Relaxed surfaces of AgTe (Fm-3m)

Miller indices refer to the conventional cell with roughly a = 5.8 Å. A slab's termination, or an adsorbate's site, needn't be the most stable one. Unless it was free, the lattice is the bulk crystal's, which may come from another functional.

A (311) slab (18 Ag and 18 Te atoms), relaxed in r2SCAN+rVV10:
36
Lattice="4.0918 0 0 0 13.571 0 0 0 30.1028" pbc="T T F"
Te 2.046 2.579 7.486
Te 0 8.757 8.158
Ag 0 4.024 8.733
Ag 0 1.174 8.814
Ag 2.046 10.424 8.827
Te 0 12.108 9.642
Te 2.046 5.543 9.804
Ag 2.046 0.607 10.695
Ag 0 7.519 10.653
Te 0 2.363 11.695
Te 2.046 9.213 11.789
Ag 2.046 4.293 12.358
Ag 0 11.13 12.381
Te 0 6.153 13.246
Te 2.046 12.905 13.357
Ag 0 1.204 14.235
Ag 2.046 7.997 14.234
Te 2.046 3.084 15.051
Te 0 9.87 15.051
Ag 0 4.965 15.868
Ag 2.046 11.742 15.868
Te 2.046 6.835 16.746
Te 0 0.016 16.856
Ag 2.046 1.876 17.745
Ag 0 8.61 17.722
Te 2.046 10.527 18.314
Te 0 3.806 18.408
Ag 2.046 5.562 19.407
Ag 0 12.221 19.45
Te 2.046 0.626 20.299
Te 0 7.632 20.461
Ag 0 4.995 21.288
Ag 2.046 9.316 21.276
Ag 0 2.144 21.37
Te 0 10.983 21.944
Te 2.046 3.59 22.617

A (311) slab (9 Ag and 9 Te atoms), relaxed in r2SCAN+rVV10 with the first 8 atoms held:
18
Lattice="4.0918 0 0 -2.0459 6.7855 0 0 0 29.2304" pbc="T T F"
Te 0 2.467 11.562
Ag 2.046 4.318 12.434
Te 0 6.169 13.307
Ag 0 1.234 14.179
Te 2.046 3.084 15.051
Ag 0 4.935 15.924
Te 0 0 16.796
Ag 2.046 1.851 17.669
Te 2.046 2.585 7.284
Ag 0 4.063 8.495
Ag 0 1.255 8.701
Te 2.046 5.488 9.693
Ag 2.046 0.683 10.653
Te 0 3.764 18.359
Ag 2.046 5.489 19.456
Te 2.046 0.735 20.293
Ag 0 2.419 21.135
Te 2.046 4.069 21.865

A (100) slab (5 Ag and 5 Te atoms), relaxed in r2SCAN+rVV10:
10
Lattice="4.0918 0 0 0 4.0918 0 0 0 25.9734" pbc="T T F"
Te 0 0 7.187
Ag 2.046 2.046 7.21
Ag 0 0 10.027
Te 2.046 2.046 10.239
Te 0 0 12.987
Ag 2.046 2.046 12.987
Te 2.046 2.046 15.735
Ag 0 0 15.946
Te 0 0 18.787
Ag 2.046 2.046 18.764

A (211) slab (13 Ag and 13 Te atoms), relaxed in r2SCAN+rVV10:
26
Lattice="4.0918 0 0 0 10.0229 0 0 0 28.5745" pbc="T T F"
Te 0 2.276 6.961
Te 2.046 8.945 7.799
Ag 2.046 3.566 8.164
Ag 0 0.452 9.11
Ag 0 7.628 9.099
Te 0 4.881 9.441
Te 2.046 1.55 10.769
Ag 2.046 6.686 10.823
Ag 0 3.324 11.88
Te 0 8.27 12.026
Ag 2.046 0.019 13.077
Te 2.046 4.882 13.132
Te 0 1.67 14.287
Ag 0 6.682 14.287
Te 2.046 8.482 15.443
Ag 2.046 3.322 15.498
Te 0 5.094 16.549
Ag 0 0.017 16.694
Te 2.046 1.79 17.806
Ag 2.046 6.678 17.751
Te 0 8.483 19.133
Ag 0 2.889 19.465
Ag 0 5.736 19.475
Ag 2.046 9.798 20.41
Te 2.046 4.419 20.776
Te 0 1.065 21.614

A (111) slab (10 Ag and 10 Te atoms), relaxed in r2SCAN+rVV10 with the first 10 atoms held:
20
Lattice="4.0918 0 0 0 7.0872 0 0 0 31.1048" pbc="T T F"
Ag 0 2.362 12.211
Ag 2.046 5.906 12.211
Te 0 0 13.882
Te 2.046 3.544 13.882
Ag 2.046 1.181 15.552
Ag 0 4.725 15.552
Te 0 2.362 17.223
Te 2.046 5.906 17.223
Ag 0 0 18.893
Ag 2.046 3.544 18.893
Te 0 2.508 7.286
Ag 2.046 3.635 8.69
Ag 0 0.302 8.844
Te 0 4.901 10.032
Te 2.046 1.153 10.744
Te 2.046 1.209 20.361
Te 0 4.548 21.072
Ag 0 2.06 22.261
Ag 2.046 5.815 22.415
Te 0 6.942 23.819
